Relaxed surfaces of Ba6Ni3O11 (Immm)

Miller indices refer to the conventional cell with roughly a = 12.0 Å, b = 3.9 Å, c = 13.0 Å. A slab's termination, or an adsorbate's site, needn't be the most stable one. Unless it was free, the lattice is the bulk crystal's, which may come from another functional.

A (001) slab (12 Ba, 6 Ni and 22 O atoms, net moment 5.1 μB), relaxed in r2SCAN:
40
Lattice="3.92 0 0 0 11.9898 0 0 0 26.1639" pbc="T T F"
O 0 4.001 7.93
O 0 7.989 7.93
O 0 0 8.026
Ba 1.96 2.142 7.963
Ba 1.96 5.995 8.002
Ba 1.96 9.848 7.963
Ni 0 0 9.803
O 0 1.897 9.791
Ni 0 4.022 9.841
O 1.96 3.973 9.821
O 0 5.995 9.832
Ni 0 7.968 9.841
O 1.96 8.016 9.821
O 0 10.093 9.791
O 0 0 11.6
Ba 1.96 2.071 11.68
Ba 1.96 5.995 11.669
Ba 1.96 9.919 11.68
O 0 3.989 11.773
O 0 8.001 11.773
O 1.96 2.006 14.391
O 1.96 9.984 14.391
Ba 0 0 14.495
Ba 0 3.924 14.484
Ba 0 8.066 14.484
O 1.96 5.995 14.564
O 1.96 0 16.332
O 0 2.022 16.343
Ni 1.96 1.973 16.323
O 0 9.968 16.343
Ni 1.96 10.017 16.323
O 1.96 4.098 16.373
Ni 1.96 5.995 16.361
O 1.96 7.892 16.373
O 1.96 5.995 18.138
Ba 0 0 18.162
O 1.96 1.994 18.233
Ba 0 3.853 18.201
Ba 0 8.137 18.201
O 1.96 9.996 18.233
